Relaxed structures from a DFT study of interstitial Co in Si (Fd-3m)

They can include metastable forms and reference structures, such as a clean host or a free molecule. Learned potentials proposed many of the starting structures, and made any amorphous part.

A periodic cell (CoSi216, net moment 1 μB), relaxed in HSE06:
217
Lattice="16.3327 0 0 0 0 16.3327 0 -16.3327 0" pbc="T T T"
Si 0.681 -15.651 0.682
Si 6.117 -15.644 0.682
Si 11.571 -15.65 0.677
Si 3.398 -12.925 0.681
Si 8.846 -12.928 0.683
Si 14.292 -12.93 0.68
Si 0.676 -10.203 0.682
Si 6.124 -10.208 0.682
Si 11.57 -10.213 0.678
Si 3.403 -7.486 0.68
Si 8.857 -7.498 0.668
Si 14.282 -7.477 0.689
Si 0.686 -4.764 0.678
Si 6.122 -4.765 0.677
Si 11.565 -4.759 0.663
Si 14.304 -2.051 0.668
Si 3.401 -2.041 0.683
Si 8.818 -2.012 0.68
Si 4.757 -14.285 2.044
Si 10.209 -14.29 2.042
Si 15.654 -14.287 2.042
Si 2.037 -11.565 2.043
Si 7.485 -11.567 2.044
Si 12.931 -11.571 2.041
Si 10.209 -8.856 2.038
Si 4.76 -8.849 2.042
Si 15.648 -8.843 2.044
Si 7.482 -6.15 2.016
Si 2.044 -6.125 2.041
Si 4.763 -3.404 2.042
Si 10.184 -3.379 1.981
Si 15.662 -3.404 2.038
Si 2.04 -0.679 2.044
Si 12.956 -0.676 2.016
Si 12.917 -6.112 2.055
Si 7.47 -0.664 2.055
Si 3.398 -15.647 3.405
Si 8.84 -15.639 3.407
Si 14.294 -15.65 3.401
Si 0.681 -12.928 3.404
Si 6.12 -12.925 3.405
Si 11.568 -12.928 3.404
Si 3.401 -10.208 3.404
Si 8.844 -10.205 3.407
Si 14.294 -10.213 3.402
Si 0.686 -7.488 3.402
Si 6.122 -7.488 3.401
Si 11.564 -7.503 3.407
Si 3.401 -4.762 3.404
Si 8.783 -4.784 3.382
Si 14.309 -4.759 3.407
Si 0.678 -2.039 3.407
Si 6.112 -2.035 3.407
Si 11.59 -1.978 3.382
Co 10.887 -4.082 4.085
Si 2.04 -14.287 4.766
Si 7.48 -14.282 4.768
Si 12.929 -14.29 4.763
Si 4.76 -11.567 4.766
Si 10.206 -11.567 4.766
Si 15.653 -11.57 4.765
Si 12.933 -8.856 4.762
Si 2.043 -8.848 4.765
Si 7.479 -8.846 4.769
Si 10.184 -6.185 4.788
Si 4.763 -6.124 4.762
Si 15.662 -6.128 4.762
Si 2.04 -3.4 4.766
Si 7.465 -3.404 4.763
Si 12.99 -3.379 4.787
Si 4.755 -0.675 4.768
Si 10.209 -0.66 4.762
Si 15.651 -0.674 4.769
Si 6.125 -15.653 6.126
Si 0.68 -15.647 6.127
Si 11.564 -15.639 6.131
Si 3.403 -12.931 6.127
Si 8.843 -12.924 6.129
Si 14.289 -12.928 6.125
Si 0.684 -10.211 6.126
Si 6.12 -10.208 6.127
Si 11.565 -10.205 6.127
Si 3.401 -7.483 6.125
Si 14.304 -7.498 6.115
Si 0.678 -4.759 6.127
Si 6.112 -4.759 6.131
Si 8.856 -2.051 6.115
Si 3.397 -2.037 6.129
Si 8.818 -7.486 6.154
Si 11.589 -4.784 6.188
Si 14.292 -2.012 6.154
Si 4.764 -14.292 7.488
Si 10.204 -14.282 7.492
Si 15.65 -14.288 7.488
Si 2.043 -11.57 7.488
Si 7.482 -11.565 7.49
Si 12.927 -11.567 7.487
Si 15.657 -8.851 7.488
Si 4.76 -8.844 7.488
Si 10.203 -8.846 7.492
Si 12.956 -6.15 7.49
Si 2.04 -6.122 7.487
Si 7.47 -6.111 7.502
Si 4.755 -3.398 7.492
Si 10.209 -3.404 7.506
Si 15.651 -3.397 7.492
Si 2.038 -0.676 7.49
Si 7.491 -0.686 7.48
Si 12.917 -0.665 7.502
Si 3.401 -15.65 8.849
Si 8.846 -15.653 8.846
Si 0.679 -12.928 8.849
Si 6.123 -12.929 8.849
Si 3.401 -10.206 8.849
Si 14.29 -10.208 8.848
Si 0.681 -7.484 8.848
Si 11.571 -7.488 8.849
Si 14.294 -4.765 8.849
Si 6.125 -2.04 8.846
Si 14.29 -15.644 8.855
Si 11.567 -12.925 8.851
Si 8.844 -10.208 8.852
Si 6.117 -7.484 8.855
Si 3.398 -4.762 8.851
Si 8.84 -4.759 8.86
Si 0.68 -2.039 8.852
Si 11.564 -2.035 8.86
Si 2.04 -14.289 10.21
Si 7.484 -14.292 10.207
Si 12.928 -14.285 10.214
Si 4.762 -11.567 10.21
Si 10.205 -11.567 10.212
Si 15.651 -11.567 10.21
Si 2.04 -8.846 10.21
Si 7.484 -8.844 10.211
Si 12.929 -8.849 10.211
Si 4.757 -6.122 10.214
Si 10.209 -6.124 10.209
Si 15.654 -6.124 10.211
Si 2.04 -3.4 10.212
Si 7.48 -3.398 10.216
Si 12.929 -3.404 10.209
Si 4.764 -0.678 10.207
Si 10.204 -0.675 10.216
Si 15.65 -0.678 10.211
Si 6.123 -15.65 11.57
Si 0.679 -15.65 11.571
Si 11.567 -15.647 11.574
Si 3.401 -12.928 11.571
Si 8.845 -12.931 11.568
Si 14.29 -12.925 11.574
Si 0.679 -10.206 11.571
Si 6.123 -10.206 11.571
Si 11.568 -10.208 11.571
Si 3.398 -7.485 11.574
Si 8.846 -7.483 11.57
Si 14.292 -7.486 11.569
Si 0.681 -4.762 11.571
Si 6.12 -4.762 11.574
Si 11.568 -4.762 11.571
Si 3.403 -2.039 11.568
Si 8.843 -2.037 11.575
Si 14.289 -2.041 11.57
Si 4.762 -14.289 12.931
Si 10.205 -14.287 12.931
Si 15.651 -14.289 12.932
Si 2.04 -11.567 12.932
Si 7.483 -11.57 12.929
Si 12.929 -11.565 12.934
Si 4.762 -8.846 12.932
Si 10.206 -8.848 12.929
Si 15.651 -8.845 12.932
Si 2.037 -6.123 12.934
Si 7.485 -6.122 12.932
Si 12.931 -6.125 12.928
Si 4.76 -3.4 12.931
Si 10.206 -3.4 12.931
Si 15.653 -3.401 12.929
Si 2.043 -0.678 12.929
Si 7.482 -0.676 12.934
Si 12.927 -0.679 12.932
Si 14.29 -15.651 14.291
Si 3.401 -15.65 14.292
Si 8.844 -15.647 14.291
Si 0.679 -12.928 14.293
Si 6.123 -12.928 14.292
Si 11.568 -12.928 14.29
Si 3.401 -10.206 14.293
Si 8.846 -10.211 14.288
Si 14.29 -10.203 14.295
Si 0.676 -7.484 14.295
Si 6.124 -7.484 14.291
Si 11.57 -7.488 14.286
Si 3.401 -4.762 14.291
Si 8.844 -4.759 14.293
Si 14.294 -4.764 14.286
Si 0.684 -2.04 14.288
Si 6.12 -2.039 14.291
Si 11.565 -2.039 14.293
Si 7.484 -8.851 15.647
Si 10.209 -6.128 15.642
Si 12.933 -3.404 15.642
Si 15.657 -0.678 15.647
Si 2.04 -14.289 15.653
Si 7.484 -14.288 15.655
Si 12.929 -14.287 15.65
Si 4.762 -11.567 15.653
Si 10.206 -11.57 15.651
Si 15.651 -11.566 15.653
Si 2.039 -8.845 15.653
Si 12.928 -8.843 15.656
Si 4.76 -6.124 15.65
Si 15.648 -6.122 15.656
Si 2.043 -3.401 15.651
Si 7.479 -3.397 15.653
Si 4.76 -0.678 15.655
Si 10.203 -0.674 15.653

A periodic cell (CoSi216, charge +1, net moment 2 μB), relaxed in HSE06:
217
Lattice="16.3327 0 0 0 0 16.3327 0 -16.3327 0" pbc="T T T"
Si 3.368 -12.896 0.646
Si 8.882 -2.076 0.646
Si 0.677 -15.653 0.681
Si 6.125 -15.652 0.662
Si 11.572 -15.652 0.681
Si 8.854 -12.923 0.674
Si 14.292 -12.93 0.68
Si 0.675 -10.203 0.677
Si 6.125 -10.205 0.681
Si 11.571 -10.206 0.68
Si 3.402 -7.486 0.68
Si 8.848 -7.486 0.68
Si 14.291 -7.486 0.68
Si 0.679 -4.766 0.68
Si 6.125 -4.767 0.681
Si 11.574 -4.769 0.677
Si 3.396 -2.049 0.674
Si 14.291 -2.043 0.68
Si 4.724 -14.252 2.002
Si 10.209 -14.282 2.032
Si 15.65 -14.291 2.042
Si 2.031 -11.558 2.048
Si 7.495 -11.568 2.032
Si 12.931 -11.569 2.04
Si 4.764 -8.845 2.042
Si 10.209 -8.846 2.04
Si 15.65 -8.845 2.042
Si 2.041 -6.126 2.04
Si 7.486 -6.127 2.042
Si 12.932 -6.127 2.042
Si 4.755 -3.404 2.032
Si 10.219 -3.414 2.048
Si 15.651 -3.404 2.04
Si 2.04 -0.69 2.032
Si 7.525 -0.72 2.002
Si 12.932 -0.681 2.042
Si 3.384 -15.653 3.403
Co 6.125 -15.652 3.403
Si 8.866 -15.653 3.403
Si 14.291 -15.652 3.403
Si 0.677 -12.931 3.403
Si 6.125 -12.912 3.403
Si 11.572 -12.931 3.403
Si 3.403 -10.205 3.403
Si 8.846 -10.205 3.403
Si 14.291 -10.208 3.403
Si 0.681 -7.486 3.403
Si 6.125 -7.486 3.403
Si 11.569 -7.486 3.403
Si 3.403 -4.767 3.403
Si 8.846 -4.767 3.403
Si 14.291 -4.764 3.403
Si 6.125 -2.061 3.403
Si 0.677 -2.041 3.403
Si 11.572 -2.041 3.403
Si 2.04 -14.282 4.773
Si 7.525 -14.252 4.803
Si 12.932 -14.291 4.764
Si 4.755 -11.568 4.773
Si 10.219 -11.558 4.757
Si 15.651 -11.569 4.765
Si 2.041 -8.846 4.765
Si 7.486 -8.845 4.764
Si 12.932 -8.845 4.763
Si 4.764 -6.127 4.764
Si 10.209 -6.126 4.765
Si 15.65 -6.127 4.763
Si 2.031 -3.414 4.757
Si 7.495 -3.404 4.773
Si 12.931 -3.404 4.765
Si 4.724 -0.72 4.803
Si 10.209 -0.69 4.773
Si 15.65 -0.681 4.764
Si 0.677 -15.652 6.124
Si 6.125 -15.653 6.143
Si 11.572 -15.652 6.124
Si 3.396 -12.923 6.132
Si 14.291 -12.93 6.126
Si 0.679 -10.206 6.125
Si 6.125 -10.205 6.124
Si 11.574 -10.203 6.128
Si 3.402 -7.486 6.126
Si 8.848 -7.486 6.126
Si 14.291 -7.486 6.126
Si 0.675 -4.769 6.128
Si 6.125 -4.767 6.124
Si 11.571 -4.766 6.125
Si 8.854 -2.049 6.132
Si 14.292 -2.043 6.126
Si 8.882 -12.896 6.159
Si 3.368 -2.077 6.159
Si 4.755 -14.282 7.487
Si 10.219 -14.298 7.497
Si 15.651 -14.29 7.487
Si 2.036 -11.563 7.492
Si 7.479 -11.558 7.497
Si 12.932 -11.568 7.487
Si 4.762 -8.846 7.487
Si 10.209 -8.845 7.487
Si 15.651 -8.846 7.487
Si 2.041 -6.127 7.487
Si 7.488 -6.126 7.487
Si 12.931 -6.126 7.487
Si 4.77 -3.414 7.497
Si 10.214 -3.409 7.492
Si 15.65 -3.404 7.487
Si 2.031 -0.674 7.497
Si 7.495 -0.69 7.487
Si 12.931 -0.682 7.487
Si 14.291 -15.652 8.847
Si 0.679 -12.93 8.849
Si 3.402 -10.206 8.849
Si 14.292 -10.207 8.848
Si 0.68 -7.487 8.848
Si 6.125 -7.486 8.847
Si 11.57 -7.486 8.848
Si 8.847 -4.766 8.849
Si 14.291 -4.765 8.848
Si 11.571 -2.042 8.849
Si 3.403 -15.652 8.85
Si 8.846 -15.652 8.85
Si 6.125 -12.931 8.85
Si 11.574 -12.927 8.852
Si 8.85 -10.203 8.852
Si 3.399 -4.769 8.852
Si 0.675 -2.045 8.852
Si 6.125 -2.041 8.85
Si 2.041 -14.29 10.209
Si 7.486 -14.291 10.21
Si 12.932 -14.292 10.21
Si 4.762 -11.569 10.209
Si 10.209 -11.568 10.21
Si 15.651 -11.568 10.209
Si 2.041 -8.846 10.209
Si 7.486 -8.845 10.21
Si 12.931 -8.847 10.208
Si 4.764 -6.127 10.21
Si 10.209 -6.126 10.209
Si 15.652 -6.125 10.208
Si 2.041 -3.404 10.21
Si 7.488 -3.404 10.209
Si 12.931 -3.404 10.209
Si 4.764 -0.681 10.21
Si 10.209 -0.682 10.209
Si 15.65 -0.68 10.21
Si 0.681 -15.652 11.569
Si 6.125 -15.652 11.569
Si 11.569 -15.652 11.569
Si 3.402 -12.93 11.569
Si 8.848 -12.93 11.569
Si 14.291 -12.929 11.569
Si 0.68 -10.207 11.568
Si 6.125 -10.208 11.569
Si 11.57 -10.207 11.569
Si 3.402 -7.486 11.569
Si 8.848 -7.486 11.569
Si 14.291 -7.486 11.569
Si 0.68 -4.765 11.569
Si 6.125 -4.764 11.569
Si 11.57 -4.765 11.568
Si 3.402 -2.043 11.569
Si 8.848 -2.043 11.569
Si 14.291 -2.043 11.569
Si 4.764 -14.291 12.928
Si 10.209 -14.29 12.929
Si 15.65 -14.292 12.928
Si 2.041 -11.568 12.928
Si 7.488 -11.568 12.929
Si 12.931 -11.568 12.929
Si 4.764 -8.845 12.928
Si 10.209 -8.846 12.929
Si 15.652 -8.847 12.93
Si 2.041 -6.126 12.929
Si 7.486 -6.127 12.928
Si 12.931 -6.125 12.93
Si 4.762 -3.404 12.929
Si 10.209 -3.404 12.928
Si 15.651 -3.404 12.929
Si 2.041 -0.682 12.929
Si 7.486 -0.681 12.928
Si 12.932 -0.68 12.928
Si 3.403 -15.652 14.288
Si 8.846 -15.652 14.288
Si 14.291 -15.652 14.291
Si 0.675 -12.927 14.286
Si 6.125 -12.931 14.288
Si 11.571 -12.93 14.289
Si 3.4 -10.203 14.286
Si 8.847 -10.206 14.289
Si 14.291 -10.207 14.29
Si 0.68 -7.486 14.29
Si 6.125 -7.486 14.291
Si 11.57 -7.487 14.29
Si 3.402 -4.766 14.289
Si 8.85 -4.769 14.286
Si 14.292 -4.765 14.29
Si 0.679 -2.042 14.289
Si 6.125 -2.041 14.288
Si 11.574 -2.045 14.286
Si 2.031 -14.298 15.641
Si 4.77 -11.558 15.641
Si 10.214 -11.563 15.646
Si 2.036 -3.409 15.646
Si 7.479 -3.414 15.641
Si 10.219 -0.674 15.641
Si 7.495 -14.282 15.651
Si 12.931 -14.29 15.651
Si 15.65 -11.568 15.651
Si 2.041 -8.845 15.651
Si 7.488 -8.846 15.651
Si 12.931 -8.846 15.651
Si 4.762 -6.126 15.651
Si 10.209 -6.127 15.651
Si 15.651 -6.126 15.651
Si 12.932 -3.404 15.651
Si 4.755 -0.69 15.651
Si 15.651 -0.682 15.651

A periodic cell (CoSi216, net moment 1 μB), relaxed in HSE06:
217
Lattice="16.3327 0 0 0 0 16.3327 0 -16.3327 0" pbc="T T T"
Si 8.879 -2.078 0.649
Si 0.685 -15.654 0.686
Si 6.14 -15.656 0.683
Si 11.565 -15.649 0.683
Si 3.402 -12.937 0.68
Si 8.848 -12.916 0.68
Si 14.292 -12.93 0.681
Si 0.684 -10.211 0.681
Si 6.124 -10.201 0.678
Si 11.571 -10.205 0.681
Si 3.402 -7.483 0.679
Si 8.847 -7.484 0.681
Si 14.296 -7.488 0.68
Si 0.681 -4.761 0.681
Si 6.121 -4.76 0.685
Si 11.576 -4.769 0.678
Si 3.405 -2.044 0.683
Si 14.29 -2.04 0.681
Si 10.2 -14.281 2.039
Si 15.654 -14.291 2.043
Si 2.045 -11.571 2.044
Si 7.49 -11.553 2.037
Si 12.931 -11.568 2.041
Si 4.763 -8.842 2.041
Si 10.211 -8.842 2.042
Si 15.656 -8.849 2.042
Si 2.043 -6.122 2.042
Si 7.486 -6.122 2.042
Si 12.936 -6.127 2.042
Si 4.771 -3.388 2.048
Si 10.219 -3.415 2.046
Si 15.653 -3.399 2.042
Si 2.053 -0.68 2.044
Si 7.538 -0.723 1.99
Si 12.929 -0.678 2.042
Si 4.776 -14.278 2.053
Co 6.124 -15.875 3.401
Si 3.406 -15.656 3.418
Si 8.844 -15.656 3.387
Si 14.291 -15.651 3.403
Si 0.681 -12.929 3.405
Si 6.125 -12.9 3.403
Si 11.569 -12.929 3.401
Si 3.4 -10.201 3.402
Si 8.85 -10.201 3.404
Si 14.291 -10.207 3.403
Si 0.68 -7.482 3.402
Si 6.125 -7.483 3.403
Si 11.57 -7.482 3.403
Si 3.408 -4.76 3.399
Si 8.842 -4.76 3.406
Si 14.291 -4.76 3.403
Si 0.683 -2.038 3.402
Si 6.125 -2.019 3.403
Si 11.567 -2.038 3.403
Si 2.05 -14.281 4.767
Si 7.475 -14.278 4.752
Si 12.929 -14.291 4.763
Si 4.76 -11.553 4.768
Si 10.205 -11.571 4.761
Si 15.651 -11.568 4.764
Si 2.039 -8.842 4.764
Si 7.487 -8.842 4.764
Si 12.927 -8.849 4.763
Si 4.764 -6.122 4.764
Si 10.207 -6.122 4.763
Si 15.647 -6.127 4.764
Si 2.031 -3.415 4.759
Si 7.479 -3.388 4.757
Si 12.929 -3.399 4.763
Si 4.712 -0.723 4.815
Si 10.197 -0.68 4.761
Si 15.654 -0.678 4.763
Si 6.11 -15.656 6.122
Si 11.565 -15.654 6.12
Si 0.685 -15.649 6.122
Si 3.402 -12.916 6.126
Si 8.848 -12.937 6.126
Si 14.29 -12.93 6.124
Si 0.679 -10.205 6.124
Si 6.126 -10.201 6.128
Si 11.566 -10.211 6.125
Si 3.403 -7.484 6.124
Si 8.848 -7.483 6.126
Si 14.287 -7.488 6.125
Si 0.674 -4.769 6.127
Si 6.129 -4.76 6.12
Si 11.569 -4.761 6.124
Si 8.845 -2.044 6.123
Si 14.292 -2.04 6.124
Si 3.371 -2.078 6.157
Si 4.761 -14.281 7.478
Si 10.209 -14.296 7.486
Si 15.653 -14.29 7.484
Si 2.039 -11.563 7.489
Si 7.483 -11.571 7.483
Si 12.93 -11.569 7.486
Si 4.764 -8.842 7.488
Si 10.207 -8.847 7.485
Si 15.65 -8.846 7.486
Si 2.041 -6.126 7.487
Si 7.486 -6.122 7.485
Si 12.928 -6.124 7.485
Si 4.769 -3.415 7.497
Si 10.208 -3.401 7.485
Si 15.65 -3.402 7.487
Si 2.033 -0.678 7.495
Si 7.483 -0.68 7.474
Si 12.929 -0.68 7.483
Si 8.842 -15.654 8.843
Si 14.291 -15.651 8.845
Si 3.406 -15.649 8.843
Si 0.681 -12.929 8.847
Si 6.123 -12.929 8.847
Si 11.569 -12.93 8.846
Si 3.403 -10.205 8.849
Si 8.847 -10.211 8.844
Si 14.29 -10.208 8.847
Si 0.68 -7.486 8.848
Si 6.126 -7.482 8.848
Si 11.568 -7.486 8.846
Si 8.847 -4.761 8.846
Si 14.29 -4.764 8.847
Si 6.125 -2.038 8.845
Si 11.569 -2.04 8.846
Si 3.401 -4.769 8.854
Si 0.675 -2.042 8.853
Si 2.043 -14.29 10.207
Si 7.485 -14.291 10.206
Si 12.93 -14.291 10.207
Si 4.763 -11.568 10.209
Si 10.208 -11.569 10.207
Si 15.652 -11.569 10.208
Si 2.041 -8.846 10.21
Si 7.486 -8.849 10.205
Si 12.93 -8.846 10.208
Si 4.764 -6.127 10.214
Si 10.208 -6.124 10.206
Si 15.652 -6.124 10.208
Si 2.041 -3.402 10.21
Si 7.486 -3.399 10.207
Si 12.93 -3.402 10.207
Si 4.764 -0.678 10.206
Si 10.206 -0.68 10.206
Si 15.65 -0.679 10.211
Si 0.682 -15.651 11.57
Si 6.125 -15.651 11.569
Si 11.567 -15.651 11.568
Si 3.403 -12.93 11.57
Si 8.847 -12.93 11.568
Si 14.291 -12.93 11.569
Si 0.681 -10.208 11.57
Si 6.125 -10.207 11.569
Si 11.569 -10.208 11.568
Si 3.403 -7.488 11.574
Si 8.847 -7.488 11.564
Si 14.291 -7.486 11.569
Si 0.681 -4.764 11.57
Si 6.125 -4.76 11.569
Si 11.569 -4.764 11.567
Si 3.403 -2.04 11.568
Si 8.847 -2.04 11.57
Si 14.291 -2.042 11.569
Si 4.765 -14.291 12.932
Si 10.207 -14.29 12.931
Si 15.653 -14.291 12.931
Si 2.042 -11.569 12.931
Si 7.486 -11.568 12.929
Si 12.931 -11.569 12.93
Si 4.764 -8.849 12.934
Si 10.209 -8.846 12.928
Si 15.653 -8.846 12.93
Si 2.042 -6.124 12.932
Si 7.486 -6.127 12.924
Si 12.931 -6.124 12.93
Si 4.764 -3.399 12.931
Si 10.209 -3.402 12.928
Si 15.653 -3.402 12.931
Si 2.044 -0.68 12.932
Si 7.486 -0.678 12.932
Si 12.933 -0.679 12.927
Si 3.408 -15.654 14.295
Si 14.292 -15.651 14.293
Si 8.844 -15.649 14.295
Si 0.681 -12.93 14.292
Si 6.127 -12.929 14.291
Si 11.569 -12.929 14.291
Si 3.403 -10.211 14.294
Si 8.847 -10.205 14.289
Si 14.292 -10.208 14.291
Si 0.682 -7.486 14.292
Si 6.124 -7.482 14.29
Si 11.57 -7.486 14.29
Si 3.403 -4.761 14.292
Si 8.849 -4.769 14.284
Si 14.293 -4.764 14.291
Si 0.681 -2.04 14.292
Si 6.124 -2.038 14.293
Si 11.575 -2.042 14.285
Si 10.211 -11.563 15.649
Si 7.486 -8.842 15.65
Si 7.481 -3.415 15.641
Si 10.217 -0.678 15.643
Si 2.041 -14.296 15.652
Si 7.489 -14.281 15.66
Si 12.929 -14.29 15.654
Si 4.767 -11.571 15.655
Si 15.653 -11.569 15.652
Si 2.042 -8.847 15.653
Si 12.932 -8.846 15.652
Si 4.764 -6.122 15.653
Si 10.209 -6.126 15.651
Si 15.654 -6.124 15.653
Si 2.042 -3.401 15.653
Si 12.932 -3.402 15.651
Si 4.767 -0.68 15.663
Si 15.654 -0.68 15.655
